Relaxed structures: F-43m NbFeSb(110) on F-43m GaAs(110)

1 cell of NbFeSb(110) on 1 of GaAs(110), with [1-10] along [1-10]; the film is strained by −4.4% and −4.4% in the plane and +3.8% along its normal. The learned potential PET-MAD placed the film on the substrate, for up to three pairs of terminations. DFT then relaxed up to 6 Å on each side of the interface, with the rest of the substrate held and the rest of the film rigid, and the same atoms of each slab alone.

The interface (12 As, 11 Fe, 12 Ga, 11 Nb and 11 Sb atoms), relaxed in r2SCAN+rVV10:
57
Lattice="3.9949 0 0 0 5.6497 0 0 0 60.48" pbc="T T F"
As 3.987 1.229 7.122
Ga 1.99 2.421 7.791
Ga 3.994 0.015 9.275
As 1.995 4.246 9.375
As 3.994 1.387 11.341
Ga 1.997 2.811 11.373
Ga 0 0 13.354
As 1.998 4.237 13.354
As 0 1.412 15.352
Ga 1.998 2.825 15.352
Ga 0 0 17.349
As 1.998 4.237 17.349
As 0 1.412 19.347
Ga 1.998 2.825 19.347
Ga 0 0 21.344
As 1.998 4.237 21.344
As 0 1.412 23.342
Ga 1.998 2.825 23.342
Ga 0.004 5.633 25.316
As 2.002 4.228 25.358
As 0.007 1.453 27.276
Ga 2.004 2.864 27.408
Ga 0.01 0.058 29.195
As 2.008 4.143 29.488
Sb 0.012 1.565 31.46
Nb 0.012 4.407 31.49
Fe 2.01 3.073 31.574
Fe 0.013 0.204 33.639
Nb 2.01 1.593 33.635
Sb 2.01 4.399 33.69
Sb 0.013 1.56 35.816
Fe 2.011 3.036 35.836
Nb 0.013 4.417 35.837
Fe 0.013 0.209 37.993
Nb 2.011 1.599 37.992
Sb 2.01 4.391 37.994
Sb 0.013 1.566 40.162
Fe 2.01 3.034 40.162
Nb 0.014 4.424 40.161
Fe 0.013 0.209 42.331
Nb 2.011 1.599 42.33
Sb 2.01 4.391 42.331
Sb 0.013 1.566 44.5
Fe 2.01 3.034 44.499
Nb 0.014 4.424 44.498
Fe 0.013 0.209 46.668
Nb 2.011 1.599 46.667
Sb 2.01 4.391 46.668
Fe 2.01 3.022 48.8
Nb 0.014 4.417 48.803
Sb 0.012 1.557 48.863
Sb 2.009 4.39 50.931
Fe 0.011 0.179 50.997
Nb 2.01 1.584 51.076
Fe 2.01 3.043 53.006
Nb 0.011 4.379 53.063
Sb 0.01 1.505 53.371

The strained slab of F-43m NbFeSb(110) alone (11 Fe, 11 Nb and 11 Sb atoms), relaxed in r2SCAN+rVV10:
33
Lattice="3.9949 0 0 0 5.6497 0 0 0 35.84" pbc="T T F"
Sb 0.02 1.514 6.834
Fe 2.017 3.078 7.236
Nb 0.02 4.424 7.216
Fe 0.02 0.236 9.21
Nb 2.018 1.67 9.161
Sb 2.017 4.461 9.324
Sb 0.02 1.596 11.384
Fe 2.018 3.074 11.432
Nb 0.02 4.455 11.443
Fe 0.02 0.246 13.583
Nb 2.018 1.637 13.582
Sb 2.017 4.428 13.584
Sb 0.02 1.603 15.752
Fe 2.017 3.071 15.752
Nb 0.021 4.462 15.751
Fe 0.02 0.246 17.921
Nb 2.018 1.637 17.92
Sb 2.017 4.428 17.921
Sb 0.02 1.603 20.09
Fe 2.017 3.071 20.089
Nb 0.021 4.462 20.088
Fe 0.02 0.246 22.258
Nb 2.018 1.637 22.257
Sb 2.017 4.428 22.258
Fe 2.017 3.06 24.39
Nb 0.021 4.455 24.393
Sb 0.019 1.595 24.453
Sb 2.016 4.427 26.521
Fe 0.018 0.217 26.587
Nb 2.017 1.622 26.666
Fe 2.017 3.081 28.596
Nb 0.018 4.417 28.652
Sb 0.017 1.542 28.962
